Relaxed structures from a DFT study of the reaction O-H* + InCp → O-In* + CpH (first ligand exchange) on hydroxylated β-Ga2O3(010), with 5.8 terminal OH and 5.8 bridging OH per nm²

They can include metastable forms and reference structures, such as a clean host or a free molecule. Learned potentials proposed many of the starting structures, and made any amorphous part.

A slab (C5Ga48H37InO88), relaxed in r2SCAN+rVV10 with the first 64 atoms held:
179
Lattice="11.595 0 0 -2.9132 11.8541 0 0 0 30" pbc="T T F"
H 0.086 2.013 6
H 5.876 2.017 6.003
H 3.481 5.823 6.08
H 9.279 5.826 6.08
H 0.776 6.104 6.14
H 6.575 6.106 6.142
H 3.143 9.469 6.338
H 8.938 9.467 6.337
O 2.661 6.245 6.365
O 8.458 6.245 6.366
O -0.102 5.953 6.536
O 5.697 5.956 6.537
O 2.764 10.25 6.752
O 8.56 10.249 6.75
O -0.211 1.915 6.909
O 5.583 1.913 6.912
H -0.789 7.461 7.335
H 5.008 7.463 7.335
H 4.661 0.448 7.402
H 10.461 0.448 7.402
H -1.98 11.414 7.382
H 3.818 11.414 7.382
H 4.384 3.201 7.571
H 10.173 3.206 7.567
Ga 0.117 4.928 8.009
Ga 5.914 4.929 8.009
Ga 2.827 6.977 7.999
Ga 8.624 6.977 8
O 1.466 0.061 8.066
O 7.263 0.061 8.067
O -1.32 7.886 8.054
O 4.477 7.888 8.054
O 1.3 11.826 8.139
O 7.098 11.827 8.137
O 1.547 3.789 8.156
O 7.344 3.789 8.156
O 4.306 3.982 8.152
O 10.102 3.982 8.155
O 1.374 8.075 8.207
O 7.172 8.075 8.207
Ga 1.709 9.922 8.244
Ga 7.506 9.922 8.243
Ga 1.116 1.959 8.26
Ga 6.912 1.959 8.261
Ga 2.921 4.041 9.534
Ga 8.717 4.042 9.535
Ga 4.236 1.048 9.645
Ga 10.034 1.049 9.644
O 2.686 2.036 9.598
O 8.483 2.036 9.598
O 0.06 5.902 9.586
O 5.857 5.903 9.587
O 2.857 5.961 9.554
O 8.654 5.961 9.555
Ga -0.029 7.827 9.558
Ga 5.768 7.827 9.558
O 0.17 9.835 9.603
O 5.967 9.835 9.604
Ga -1.381 10.825 9.586
Ga 4.416 10.825 9.586
O 2.834 9.941 9.747
O 8.632 9.941 9.747
O 0.026 1.931 9.768
O 5.823 1.93 9.769
O -1.287 7.88 11.042
O 4.511 7.875 11.043
O 1.543 3.851 11.135
O 7.338 3.857 11.137
O 4.148 3.984 11.065
O 9.945 3.989 11.055
Ga -0.031 4.844 11.081
Ga 5.759 4.851 11.089
Ga 2.904 7 11.067
Ga 8.699 7.008 11.064
O 1.333 8.007 11.139
O 7.126 8.008 11.136
O -1.402 11.82 11.147
O 4.28 0.043 11.185
O 10.067 0.049 11.185
Ga 1.331 1.88 11.213
Ga 7.121 1.881 11.218
Ga 1.55 9.986 11.212
Ga 7.34 9.991 11.206
O 4.389 11.823 11.152
O 2.779 2.059 12.64
Ga 2.992 4.046 12.598
Ga 8.777 4.064 12.57
O 0.046 5.892 12.597
O 5.83 5.886 12.613
O 2.815 5.96 12.583
O 8.608 5.977 12.589
Ga -0.118 7.808 12.568
Ga 5.682 7.809 12.571
O 0.098 9.796 12.639
O 5.888 9.807 12.634
Ga 4.353 1.061 12.723
Ga 10.142 1.071 12.719
O 0.163 1.931 12.74
O 5.959 1.946 12.748
O 8.566 2.074 12.655
O 2.709 9.929 12.745
O 8.502 9.934 12.73
Ga -1.479 10.794 12.683
Ga 4.317 10.806 12.697
O 10.063 4.014 14.024
O -1.407 7.867 14.015
O 4.386 7.862 14.006
O 4.258 3.997 14.094
Ga 0.07 4.873 14.126
Ga 2.797 6.976 14.109
Ga 8.594 7.008 14.106
O 7.038 7.987 14.148
O 4.304 0.028 14.243
O 10.076 0.041 14.241
Ga 1.427 1.878 14.217
Ga 7.225 1.909 14.23
O 1.623 3.89 14.169
O 7.418 3.927 14.2
Ga 5.831 4.887 14.163
O 1.238 7.962 14.167
Ga 1.437 9.959 14.228
Ga 7.229 9.972 14.214
O -1.416 11.805 14.22
O 4.38 11.836 14.231
Ga 8.975 4.006 15.545
Ga -0.305 7.853 15.54
Ga 5.445 7.886 15.547
O 2.801 2.095 15.563
O 8.617 2.149 15.609
Ga 3.105 3.991 15.605
O 0.068 5.943 15.635
O 2.846 5.906 15.598
O 0.044 9.708 15.61
O 5.825 9.727 15.592
O 0.107 1.96 15.722
O 5.897 1.992 15.708
O 5.922 5.997 15.678
O 8.552 5.954 15.667
O 8.538 9.898 15.718
Ga 10.06 1.038 15.802
Ga 4.267 1.051 15.791
O 2.739 9.916 15.77
Ga -1.412 10.809 15.777
Ga 4.388 10.845 15.791
H 6.855 5.949 15.989
H 3.316 6.392 16.33
H -0.421 5.49 16.369
H 9.125 6.44 16.351
H 0.667 1.619 16.45
H 6.438 1.757 16.484
H 7.998 10.242 16.463
H 2.183 10.362 16.456
O 4.232 7.648 16.944
O 10 4.322 17.036
O -1.401 7.502 16.978
H 3.648 8.41 17.048
H 7.467 8.034 17.13
O 4.423 0.012 17.274
O 10.22 0.028 17.293
O 3.723 4.111 17.306
O -1.384 11.821 17.285
O 4.432 11.813 17.321
H 10.332 3.542 17.489
H -1.805 8.204 17.498
H 0.633 11.744 17.673
H 6.443 11.775 17.718
H 3.585 3.31 17.818
H -2.2 11.698 17.791
H 3.585 11.757 17.785
C 7.302 7.95 18.199
H 5.93 9.653 18.634
H 8.63 6.237 18.76
C 6.538 8.835 18.995
In 5.286 6.449 19.138
C 7.95 7.022 19.062
C 6.714 8.456 20.344
C 7.589 7.348 20.383
H 6.266 8.942 21.199
H 7.917 6.83 21.272

A slab (C5Ga48H37InO88), relaxed in r2SCAN+rVV10 with the first 64 atoms held:
179
Lattice="11.595 0 0 -2.9132 11.8541 0 0 0 30" pbc="T T F"
H 0.086 2.013 6
H 5.876 2.017 6.003
H 3.481 5.823 6.08
H 9.279 5.826 6.08
H 0.776 6.104 6.14
H 6.575 6.106 6.142
H 3.143 9.469 6.338
H 8.938 9.467 6.337
O 2.661 6.245 6.365
O 8.458 6.245 6.366
O -0.102 5.953 6.536
O 5.697 5.956 6.537
O 2.764 10.25 6.752
O 8.56 10.249 6.75
O -0.211 1.915 6.909
O 5.583 1.913 6.912
H -0.789 7.461 7.335
H 5.008 7.463 7.335
H 4.661 0.448 7.402
H 10.461 0.448 7.402
H -1.98 11.414 7.382
H 3.818 11.414 7.382
H 4.384 3.201 7.571
H 10.173 3.206 7.567
Ga 0.117 4.928 8.009
Ga 5.914 4.929 8.009
Ga 2.827 6.977 7.999
Ga 8.624 6.977 8
O 1.466 0.061 8.066
O 7.263 0.061 8.067
O -1.32 7.886 8.054
O 4.477 7.888 8.054
O 1.3 11.826 8.139
O 7.098 11.827 8.137
O 1.547 3.789 8.156
O 7.344 3.789 8.156
O 4.306 3.982 8.152
O 10.102 3.982 8.155
O 1.374 8.075 8.207
O 7.172 8.075 8.207
Ga 1.709 9.922 8.244
Ga 7.506 9.922 8.243
Ga 1.116 1.959 8.26
Ga 6.912 1.959 8.261
Ga 2.921 4.041 9.534
Ga 8.717 4.042 9.535
Ga 4.236 1.048 9.645
Ga 10.034 1.049 9.644
O 2.686 2.036 9.598
O 8.483 2.036 9.598
O 0.06 5.902 9.586
O 5.857 5.903 9.587
O 2.857 5.961 9.554
O 8.654 5.961 9.555
Ga -0.029 7.827 9.558
Ga 5.768 7.827 9.558
O 0.17 9.835 9.603
O 5.967 9.835 9.604
Ga -1.381 10.825 9.586
Ga 4.416 10.825 9.586
O 2.834 9.941 9.747
O 8.632 9.941 9.747
O 0.026 1.931 9.768
O 5.823 1.93 9.769
O -1.288 7.881 11.042
O 1.542 3.853 11.133
O 7.335 3.853 11.129
O 4.147 3.989 11.057
O 9.945 3.977 11.051
Ga -0.038 4.835 11.067
Ga 5.76 4.851 11.084
Ga 2.901 7.004 11.068
Ga 8.698 7.009 11.066
O 4.513 7.872 11.056
O 1.33 8.011 11.136
O 7.127 8.009 11.141
O 4.28 0.046 11.19
O 10.07 0.047 11.185
Ga 1.332 1.871 11.218
Ga 7.121 1.874 11.219
Ga 1.552 9.99 11.213
Ga 7.342 9.99 11.21
O -1.399 11.815 11.154
O 4.389 11.816 11.157
O 2.775 2.064 12.647
O 8.565 2.065 12.649
Ga 8.768 4.048 12.56
Ga 2.975 4.053 12.57
O 0.049 5.894 12.574
O 5.843 5.888 12.606
O 2.819 5.976 12.59
O 8.612 5.963 12.579
Ga -0.115 7.812 12.563
Ga 5.681 7.809 12.586
O 0.097 9.797 12.647
O 5.889 9.792 12.637
Ga 4.348 1.068 12.73
Ga 10.148 1.078 12.72
O 0.17 1.93 12.735
O 5.955 1.948 12.742
O 2.718 9.912 12.743
O 8.509 9.934 12.737
Ga -1.475 10.807 12.705
Ga 4.322 10.805 12.706
O 4.238 4.043 14.04
O 10.061 4.022 14.015
O -1.404 7.826 14.017
Ga 0.062 4.874 14.083
Ga 5.856 4.859 14.129
Ga 2.826 6.99 14.126
Ga 8.599 6.953 14.121
O 4.433 7.815 14.094
O 4.294 0.032 14.25
O 10.075 0.049 14.236
Ga 1.412 1.88 14.249
Ga 7.204 1.893 14.242
O 1.604 3.884 14.176
O 7.431 3.913 14.168
O 1.239 7.94 14.167
O 7.064 7.959 14.169
Ga 1.446 9.96 14.227
Ga 7.255 9.985 14.221
O 4.349 11.831 14.245
O -1.431 11.819 14.251
Ga 3.154 3.977 15.549
Ga 8.969 3.993 15.531
Ga -0.314 7.874 15.531
O 5.85 9.744 15.529
O 0.022 1.961 15.644
O 2.801 2.122 15.59
O 5.799 2.064 15.624
O 8.578 2.147 15.607
O 5.799 5.926 15.633
Ga 5.606 7.865 15.568
O 0.044 9.707 15.583
O 0.126 5.926 15.653
O 2.73 5.922 15.654
O 8.615 5.903 15.667
O 2.757 9.844 15.709
O 8.546 9.911 15.739
Ga 4.242 1.021 15.822
Ga 10.008 1.019 15.815
Ga -1.4 10.821 15.816
Ga 4.383 10.797 15.788
H 1.789 5.973 15.939
H 0.007 2.711 16.262
H -0.397 5.435 16.348
H 9.149 6.407 16.35
H 6.143 2.434 16.461
H 6.114 5.544 16.48
H 2.232 10.202 16.459
H 8.007 10.323 16.459
O 10.286 4.08 16.877
O -1.369 7.507 17.005
O 3.844 4.234 17.225
O 5.098 7.748 17.337
O 1.583 11.85 17.283
O 7.31 11.84 17.276
O 4.531 11.537 17.419
O -1.195 11.552 17.44
H -1.719 8.275 17.466
H 7.653 2.973 17.572
H 0.915 0.133 17.75
H 4.339 3.546 17.709
H 0.716 11.708 17.704
H 6.441 11.703 17.692
H 9.952 4.129 17.78
H 5.064 8.61 17.769
H 3.67 11.812 17.764
H 7.716 5.647 18.058
C 6.953 3.549 18.169
C 7.004 4.931 18.447
In 3.72 6.135 18.535
C 5.967 2.964 19.01
H 5.724 1.911 19.066
C 6.069 5.198 19.479
C 5.446 3.973 19.829
H 6.036 6.115 20.054
H 4.71 3.836 20.61

A slab (C5Ga48H37InO88), relaxed in r2SCAN+rVV10 with the first 64 atoms held:
179
Lattice="11.595 0 0 -2.9132 11.8541 0 0 0 30" pbc="T T F"
H 0.086 2.013 6
H 5.876 2.017 6.003
H 3.481 5.823 6.08
H 9.279 5.826 6.08
H 0.776 6.104 6.14
H 6.575 6.106 6.142
H 3.143 9.469 6.338
H 8.938 9.467 6.337
O 2.661 6.245 6.365
O 8.458 6.245 6.366
O -0.102 5.953 6.536
O 5.697 5.956 6.537
O 2.764 10.25 6.752
O 8.56 10.249 6.75
O -0.211 1.915 6.909
O 5.583 1.913 6.912
H -0.789 7.461 7.335
H 5.008 7.463 7.335
H 4.661 0.448 7.402
H 10.461 0.448 7.402
H -1.98 11.414 7.382
H 3.818 11.414 7.382
H 4.384 3.201 7.571
H 10.173 3.206 7.567
Ga 0.117 4.928 8.009
Ga 5.914 4.929 8.009
Ga 2.827 6.977 7.999
Ga 8.624 6.977 8
O 1.466 0.061 8.066
O 7.263 0.061 8.067
O -1.32 7.886 8.054
O 4.477 7.888 8.054
O 1.3 11.826 8.139
O 7.098 11.827 8.137
O 1.547 3.789 8.156
O 7.344 3.789 8.156
O 4.306 3.982 8.152
O 10.102 3.982 8.155
O 1.374 8.075 8.207
O 7.172 8.075 8.207
Ga 1.709 9.922 8.244
Ga 7.506 9.922 8.243
Ga 1.116 1.959 8.26
Ga 6.912 1.959 8.261
Ga 2.921 4.041 9.534
Ga 8.717 4.042 9.535
Ga 4.236 1.048 9.645
Ga 10.034 1.049 9.644
O 2.686 2.036 9.598
O 8.483 2.036 9.598
O 0.06 5.902 9.586
O 5.857 5.903 9.587
O 2.857 5.961 9.554
O 8.654 5.961 9.555
Ga -0.029 7.827 9.558
Ga 5.768 7.827 9.558
O 0.17 9.835 9.603
O 5.967 9.835 9.604
Ga -1.381 10.825 9.586
Ga 4.416 10.825 9.586
O 2.834 9.941 9.747
O 8.632 9.941 9.747
O 0.026 1.931 9.768
O 5.823 1.93 9.769
O -1.288 7.875 11.045
O 1.545 3.853 11.129
O 7.335 3.857 11.135
O 4.151 3.988 11.059
O 9.943 3.983 11.055
Ga -0.036 4.837 11.07
Ga 5.761 4.857 11.09
Ga 2.905 7.003 11.068
Ga 8.695 7.005 11.069
O 4.515 7.875 11.054
O 1.331 8.005 11.139
O 7.127 8.009 11.139
O 4.279 0.042 11.184
O 10.07 0.05 11.186
Ga 1.332 1.874 11.211
Ga 7.123 1.877 11.219
Ga 1.549 9.984 11.209
Ga 7.339 9.99 11.208
O -1.399 11.816 11.151
O 4.387 11.82 11.153
O 2.782 2.058 12.637
Ga 2.985 4.053 12.575
Ga 8.77 4.056 12.569
O 0.051 5.882 12.586
O 5.835 5.893 12.614
O 2.83 5.974 12.592
O 8.609 5.971 12.591
Ga -0.121 7.799 12.57
Ga 5.681 7.817 12.591
O 0.093 9.788 12.642
O 5.888 9.808 12.634
Ga 4.357 1.066 12.718
Ga 10.147 1.075 12.722
O 0.17 1.932 12.734
O 5.961 1.946 12.748
O 8.567 2.068 12.651
O 2.707 9.923 12.738
O 8.504 9.935 12.735
Ga -1.477 10.796 12.691
Ga 4.315 10.807 12.702
O 10.064 3.999 14.021
O -1.405 7.828 14.029
O 1.633 3.875 14.145
O 4.268 4.009 14.054
Ga 0.07 4.84 14.09
Ga 5.862 4.879 14.148
Ga 2.82 6.998 14.12
Ga 8.577 6.99 14.121
O 4.399 7.87 14.062
O 4.283 0.038 14.237
Ga 1.439 1.867 14.214
Ga 7.222 1.893 14.238
O 7.425 3.914 14.187
O 1.232 7.942 14.176
O 7.033 7.979 14.155
Ga 1.429 9.97 14.217
Ga 7.237 9.989 14.216
O -1.414 11.806 14.232
O 4.376 11.824 14.24
O 10.095 0.064 14.253
Ga 3.158 3.981 15.545
Ga 8.984 4.005 15.545
Ga -0.296 7.862 15.534
O 2.813 2.12 15.594
O 8.603 2.159 15.613
O 0.128 5.889 15.647
O 2.722 5.908 15.636
O 8.582 5.919 15.648
O 5.738 5.992 15.62
Ga 5.499 7.908 15.59
O 0.039 9.713 15.592
O 5.864 9.764 15.572
O 0.086 2 15.652
O 5.894 1.978 15.725
O 2.737 9.889 15.685
O 8.551 9.875 15.717
Ga 4.266 1.023 15.807
Ga 10.055 1.064 15.822
Ga -1.414 10.813 15.798
Ga 4.376 10.799 15.799
H 1.772 5.941 15.908
H -0.409 5.404 16.346
H 9.113 6.388 16.344
H 6.446 1.65 16.465
H 0.582 1.971 16.483
H 6.004 5.702 16.517
H 2.206 10.153 16.461
H 8 10.223 16.451
O 10.169 4.182 16.969
O -1.286 7.482 17.031
O 4.46 7.946 17.136
O 3.907 4.2 17.218
O 4.397 0.042 17.317
O 10.241 0.035 17.296
O 4.391 11.845 17.281
O -1.346 11.702 17.366
H 7.902 7.684 17.506
H -1.542 8.216 17.596
H 3.942 3.398 17.749
H 0.599 11.77 17.699
H 6.464 11.783 17.723
H 9.783 4.519 17.784
H 5.076 8.256 17.834
H 3.578 11.716 17.791
H -2.226 11.764 17.764
H 7.2 5.103 17.915
C 7.199 7.315 18.241
C 6.802 5.975 18.425
In 3.433 6.326 18.451
C 6.555 8.103 19.224
H 6.68 9.169 19.363
C 5.905 5.932 19.52
H 5.55 5.033 20.008
C 5.771 7.253 20.019
H 5.193 7.544 20.886

A slab (C5Ga48H37InO88), relaxed in r2SCAN+rVV10 with the first 64 atoms held:
179
Lattice="11.595 0 0 -2.9132 11.8541 0 0 0 30" pbc="T T F"
H 0.086 2.013 6
H 5.876 2.017 6.003
H 3.481 5.823 6.08
H 9.279 5.826 6.08
H 0.776 6.104 6.14
H 6.575 6.106 6.142
H 3.143 9.469 6.338
H 8.938 9.467 6.337
O 2.661 6.245 6.366
O 8.458 6.245 6.366
O -0.102 5.953 6.536
O 5.697 5.956 6.538
O 8.56 10.249 6.75
O 2.764 10.25 6.752
O -0.211 1.915 6.909
O 5.583 1.913 6.912
H -0.789 7.461 7.334
H 5.008 7.463 7.335
H 4.661 0.448 7.402
H 10.461 0.448 7.402
H -1.98 11.414 7.382
H 3.818 11.414 7.382
H 4.384 3.201 7.571
H 10.173 3.206 7.567
Ga 0.117 4.928 8.009
Ga 5.914 4.929 8.009
Ga 2.827 6.977 7.999
Ga 8.624 6.977 8
O 1.466 0.061 8.066
O 7.262 0.062 8.067
O -1.32 7.886 8.054
O 4.476 7.888 8.054
O 1.3 11.826 8.138
O 7.098 11.827 8.137
O 1.547 3.789 8.156
O 7.344 3.789 8.156
O 4.306 3.982 8.152
O 10.102 3.982 8.155
O 1.374 8.075 8.206
O 7.172 8.075 8.206
Ga 1.709 9.922 8.244
Ga 7.506 9.922 8.244
Ga 1.116 1.959 8.26
Ga 6.912 1.959 8.261
Ga 2.921 4.041 9.534
Ga 8.717 4.042 9.535
Ga 4.236 1.048 9.644
Ga 10.034 1.049 9.644
O 2.686 2.036 9.598
O 8.483 2.036 9.598
O 0.06 5.902 9.586
O 5.857 5.903 9.587
O 2.857 5.961 9.554
O 8.654 5.961 9.554
Ga -0.03 7.827 9.558
Ga 5.768 7.827 9.558
O 0.17 9.834 9.603
O 5.967 9.835 9.604
Ga -1.381 10.825 9.586
Ga 4.416 10.825 9.586
O 2.834 9.941 9.747
O 8.632 9.941 9.747
O 0.026 1.931 9.768
O 5.823 1.93 9.769
O 4.15 3.978 11.046
O 9.946 3.979 11.049
O -1.294 7.88 11.04
O 4.503 7.88 11.039
O 1.541 3.847 11.134
O 7.339 3.847 11.134
Ga -0.037 4.837 11.068
Ga 5.763 4.836 11.066
Ga 2.896 7.002 11.073
Ga 8.694 7.002 11.074
O 1.33 8.015 11.138
O 7.127 8.014 11.14
O 4.274 0.048 11.189
O 10.074 0.047 11.187
Ga 1.329 1.868 11.222
Ga 7.128 1.869 11.22
Ga 1.55 9.993 11.211
Ga 7.347 9.992 11.213
O -1.402 11.814 11.157
O 4.397 11.813 11.158
Ga 2.983 4.041 12.559
Ga 8.784 4.042 12.57
O 0.049 5.903 12.567
O 5.845 5.903 12.566
O 2.814 5.959 12.593
O 8.61 5.96 12.593
Ga -0.127 7.819 12.564
Ga 5.669 7.819 12.563
O 0.091 9.801 12.647
Ga 4.354 1.064 12.733
Ga 10.151 1.063 12.732
O 0.172 1.921 12.745
O 5.971 1.921 12.742
O 2.776 2.06 12.661
O 8.574 2.058 12.655
O 5.889 9.797 12.65
O 2.709 9.942 12.744
O 8.506 9.936 12.746
Ga -1.479 10.812 12.712
Ga 4.322 10.814 12.715
O 4.289 4.008 14
O 10.086 4.012 14.005
O -1.416 7.849 14.019
O 4.383 7.846 14.02
Ga 0.076 4.899 14.09
Ga 5.882 4.887 14.079
Ga 8.601 6.949 14.142
Ga 2.798 6.96 14.135
O 10.064 0.022 14.247
O 1.631 3.909 14.177
O 7.436 3.909 14.171
O 1.245 7.948 14.154
O 7.047 7.941 14.17
Ga 1.442 9.955 14.226
Ga 7.245 9.953 14.233
O 4.268 0.029 14.255
Ga 1.404 1.893 14.265
Ga 7.214 1.901 14.255
O -1.434 11.824 14.264
O 4.359 11.828 14.269
Ga 3.195 3.994 15.506
Ga 9.021 3.989 15.548
Ga -0.303 7.85 15.532
Ga 5.504 7.848 15.526
O 5.822 1.981 15.641
O 2.787 2.161 15.634
O 8.598 2.157 15.612
O 5.897 5.945 15.604
O 0.119 5.969 15.605
O 0.046 9.694 15.589
O 5.839 9.695 15.586
O 0.036 1.942 15.666
O 2.861 5.892 15.675
O 8.663 5.882 15.682
O 2.742 9.874 15.733
Ga 4.22 1.025 15.816
Ga 10.016 1.013 15.814
O 8.538 9.897 15.751
Ga -1.401 10.799 15.808
Ga 4.389 10.794 15.807
H -0.091 2.764 16.191
H 5.72 2.791 16.178
H -0.327 5.451 16.323
H 5.407 5.465 16.312
H 3.393 6.393 16.359
H 9.185 6.39 16.371
H 2.206 10.278 16.454
H 8.001 10.32 16.465
O 10.438 4.034 16.8
O 4.523 4.049 16.86
O -1.365 7.535 17.026
O 4.469 7.514 17.034
O 4.454 0.011 17.295
O 7.283 11.827 17.282
H -1.781 8.323 17.386
H 4.084 8.297 17.437
O -1.217 11.532 17.441
O 4.5 11.521 17.452
H 0.906 0.162 17.706
H 10.159 3.989 17.726
H 0.661 11.698 17.681
H 6.401 11.67 17.663
H 3.629 11.828 17.74
H 4.233 3.964 17.771
H 7.076 2.332 17.923
H 6.803 5.03 17.895
C 7.536 4.463 18.448
C 7.665 3.049 18.474
C 8.76 2.725 19.311
C 8.55 5.012 19.273
H 8.737 6.064 19.434
H 9.133 1.73 19.503
C 9.307 3.939 19.806
H 10.161 4.03 20.462
In 6.921 3.724 20.882

A slab (Ga48H31InO88), relaxed in r2SCAN+rVV10 with the first 64 atoms held:
168
Lattice="11.595 0 0 -2.9132 11.8541 0 0 0 30" pbc="T T F"
H 0.086 2.013 6
H 5.876 2.017 6.003
H 3.481 5.823 6.08
H 9.279 5.826 6.08
H 0.776 6.104 6.14
H 6.575 6.106 6.142
H 3.143 9.469 6.338
H 8.938 9.467 6.337
O 2.661 6.245 6.365
O 8.458 6.245 6.366
O -0.102 5.953 6.536
O 5.697 5.956 6.537
O 2.764 10.25 6.752
O 8.56 10.249 6.75
O -0.211 1.915 6.909
O 5.583 1.913 6.912
H -0.789 7.461 7.335
H 5.008 7.463 7.335
H 4.661 0.448 7.402
H 10.461 0.448 7.402
H -1.98 11.414 7.382
H 3.818 11.414 7.382
H 4.384 3.201 7.571
H 10.173 3.206 7.567
Ga 0.117 4.928 8.009
Ga 5.914 4.929 8.009
Ga 2.827 6.977 7.999
Ga 8.624 6.977 8
O 1.466 0.061 8.066
O 7.263 0.061 8.067
O -1.32 7.886 8.054
O 4.477 7.888 8.054
O 1.3 11.826 8.139
O 7.098 11.827 8.137
O 1.547 3.789 8.156
O 7.344 3.789 8.156
O 4.306 3.982 8.152
O 10.102 3.982 8.155
O 1.374 8.075 8.207
O 7.172 8.075 8.207
Ga 1.709 9.922 8.244
Ga 7.506 9.922 8.243
Ga 1.116 1.959 8.26
Ga 6.912 1.959 8.261
Ga 2.921 4.041 9.534
Ga 8.717 4.042 9.535
Ga 4.236 1.048 9.645
Ga 10.034 1.049 9.644
O 2.686 2.036 9.598
O 8.483 2.036 9.598
O 0.06 5.902 9.586
O 5.857 5.903 9.587
O 2.857 5.961 9.554
O 8.654 5.961 9.555
Ga -0.029 7.827 9.558
Ga 5.768 7.827 9.558
O 0.17 9.835 9.603
O 5.967 9.835 9.604
Ga -1.381 10.825 9.586
Ga 4.416 10.825 9.586
O 2.834 9.941 9.747
O 8.632 9.941 9.747
O 0.026 1.931 9.768
O 5.823 1.93 9.769
O 4.147 3.978 11.048
O 9.949 3.98 11.048
O -1.293 7.884 11.044
O 4.506 7.876 11.04
O 1.539 3.848 11.135
O 7.34 3.846 11.134
Ga -0.036 4.842 11.07
Ga 5.761 4.833 11.064
Ga 2.897 7.002 11.076
Ga 8.697 7.001 11.075
O 1.329 8.013 11.141
O 7.13 8.012 11.137
O 4.275 0.047 11.187
O 10.073 0.046 11.187
Ga 1.33 1.866 11.219
Ga 7.127 1.869 11.221
Ga 1.548 9.991 11.216
Ga 7.351 9.99 11.212
O -1.399 11.81 11.161
O 4.399 11.819 11.151
Ga 2.98 4.044 12.561
Ga 8.783 4.04 12.561
O 0.04 5.91 12.571
O 5.853 5.894 12.562
O 2.809 5.964 12.6
O 8.619 5.959 12.598
Ga -0.125 7.83 12.572
Ga 5.675 7.81 12.562
O 5.89 9.796 12.645
Ga 4.351 1.063 12.728
Ga 10.149 1.058 12.732
O 0.173 1.913 12.743
O 5.965 1.928 12.747
O 2.774 2.057 12.659
O 8.575 2.06 12.659
O 0.102 9.8 12.674
O 2.719 9.933 12.726
O 8.507 9.942 12.745
Ga -1.47 10.806 12.717
Ga 4.324 10.813 12.701
O 4.295 3.999 14
O 10.088 3.999 14.002
O 4.394 7.822 14.016
O -1.415 7.863 14.035
Ga 0.077 4.891 14.083
Ga 5.88 4.891 14.082
Ga 2.798 6.965 14.148
Ga 8.598 6.961 14.141
O 1.634 3.915 14.16
O 7.43 3.896 14.177
O 1.233 7.943 14.181
O 7.042 7.94 14.151
Ga 7.228 9.949 14.223
O 4.374 11.835 14.241
O 4.263 0.029 14.253
O 10.067 0.024 14.252
Ga 1.402 1.895 14.256
Ga 7.209 1.89 14.257
Ga 1.525 9.952 14.27
O -1.429 11.816 14.278
Ga 3.203 4.003 15.507
Ga 9.007 3.987 15.516
Ga -0.3 7.828 15.539
Ga 5.497 7.85 15.533
O 0.01 1.965 15.635
O 2.77 2.176 15.621
O 8.575 2.156 15.647
O 0.105 5.936 15.615
O 5.92 5.95 15.599
O 5.843 9.688 15.596
O 5.841 1.921 15.71
O 2.86 5.889 15.687
O 8.658 5.881 15.672
O 0.059 9.694 15.688
O 2.761 9.861 15.7
O 8.529 9.851 15.728
Ga 4.2 1.033 15.791
Ga 10.003 1.009 15.818
Ga -1.437 10.784 15.812
Ga 4.345 10.761 15.766
H -0.046 2.739 16.225
H 5.706 2.749 16.22
H -0.354 5.444 16.339
H 5.474 5.468 16.333
H 3.407 6.388 16.369
H 9.185 6.388 16.361
H 7.99 10.252 16.449
O 4.552 4.019 16.842
O 10.329 4.038 16.871
O -1.367 7.496 17.025
O 4.478 7.465 17.038
O 7.326 11.842 17.29
O 4.095 0.156 17.384
H 7.012 0.592 17.38
H -1.753 8.272 17.44
O 4.544 11.591 17.371
H 4.096 8.212 17.509
O -1.391 11.512 17.465
H 6.435 11.651 17.641
H 3.143 0.176 17.654
In 1.677 9.781 17.664
H -2.265 11.842 17.724
H 4.268 3.968 17.759
H 10.03 4.03 17.784
